Relaxed structures: TiSe5

Hydrostatic pressure was applied to TiSe5. The atoms and the lattice relaxed at each pressure.

TiSe5 (Cmcm), relaxed in SCAN+rVV10 (VASP):
{"group": "Cmcm", "cell": {"a": 3.559, "b": 13.462, "c": 12.118}, "sites": [["Se", "4c", 0, 0.1757, 0.25], ["Se", "8f", 0, 0.2837, 0.564], ["Se", "8f", 0, 0.432, 0.1535], ["Ti", "4c", 0, 0.1811, 0.75]]}

TiSe5 (Cmcm), at 0.5 GPa, relaxed in r2SCAN+D3(BJ) (VASP):
{"group": "Cmcm", "cell": {"a": 3.554, "b": 13.258, "c": 12.088}, "sites": [["Se", "4c", 0, 0.1741, 0.25], ["Se", "8f", 0, 0.2845, 0.5634], ["Se", "8f", 0, 0.4342, 0.1536], ["Ti", "4c", 0, 0.1806, 0.75]]}

TiSe5 (Cmcm), at 0.5 GPa, relaxed in rev-vdW-DF2 (VASP):
{"group": "Cmcm", "cell": {"a": 3.563, "b": 13.214, "c": 12.128}, "sites": [["Se", "4c", 0, 0.1702, 0.25], ["Se", "8f", 0, 0.2868, 0.564], ["Se", "8f", 0, 0.432, 0.1522], ["Ti", "4c", 0, 0.1824, 0.75]]}

TiSe5 (Cmcm), at 0.5 GPa, relaxed in SCAN+rVV10 (VASP):
{"group": "Cmcm", "cell": {"a": 3.551, "b": 13.322, "c": 12.071}, "sites": [["Se", "4c", 0, 0.1749, 0.25], ["Se", "8f", 0, 0.2843, 0.564], ["Se", "8f", 0, 0.4336, 0.1531], ["Ti", "4c", 0, 0.1805, 0.75]]}

TiSe5 (Cmcm), at 1 GPa, relaxed in r2SCAN+D3(BJ) (VASP):
{"group": "Cmcm", "cell": {"a": 3.546, "b": 13.138, "c": 12.046}, "sites": [["Se", "4c", 0, 0.173, 0.25], ["Se", "8f", 0, 0.2852, 0.5634], ["Se", "8f", 0, 0.4353, 0.1532], ["Ti", "4c", 0, 0.1804, 0.75]]}

TiSe5 (Cmcm), at 1 GPa, relaxed in rev-vdW-DF2 (VASP):
{"group": "Cmcm", "cell": {"a": 3.554, "b": 13.087, "c": 12.089}, "sites": [["Se", "4c", 0, 0.1689, 0.25], ["Se", "8f", 0, 0.2875, 0.5639], ["Se", "8f", 0, 0.4331, 0.1518], ["Ti", "4c", 0, 0.1823, 0.75]]}

TiSe5 (Cmcm), at 1 GPa, relaxed in SCAN+rVV10 (VASP):
{"group": "Cmcm", "cell": {"a": 3.542, "b": 13.212, "c": 12.029}, "sites": [["Se", "4c", 0, 0.1736, 0.25], ["Se", "8f", 0, 0.285, 0.5639], ["Se", "8f", 0, 0.4342, 0.1527], ["Ti", "4c", 0, 0.1806, 0.75]]}

TiSe5 (Cmcm), at 1.5 GPa, relaxed in r2SCAN+D3(BJ) (VASP):
{"group": "Cmcm", "cell": {"a": 3.539, "b": 13.037, "c": 12.006}, "sites": [["Se", "4c", 0, 0.1721, 0.25], ["Se", "8f", 0, 0.2857, 0.5634], ["Se", "8f", 0, 0.4361, 0.1529], ["Ti", "4c", 0, 0.1803, 0.75]]}

TiSe5 (Cmcm), at 1.5 GPa, relaxed in rev-vdW-DF2 (VASP):
{"group": "Cmcm", "cell": {"a": 3.545, "b": 12.976, "c": 12.051}, "sites": [["Se", "4c", 0, 0.1678, 0.25], ["Se", "8f", 0, 0.2882, 0.5639], ["Se", "8f", 0, 0.4339, 0.1513], ["Ti", "4c", 0, 0.1821, 0.75]]}

TiSe5 (Cmcm), at 1.5 GPa, relaxed in SCAN+rVV10 (VASP):
{"group": "Cmcm", "cell": {"a": 3.535, "b": 13.12, "c": 11.988}, "sites": [["Se", "4c", 0, 0.1724, 0.25], ["Se", "8f", 0, 0.2856, 0.5638], ["Se", "8f", 0, 0.4348, 0.1524], ["Ti", "4c", 0, 0.1807, 0.75]]}
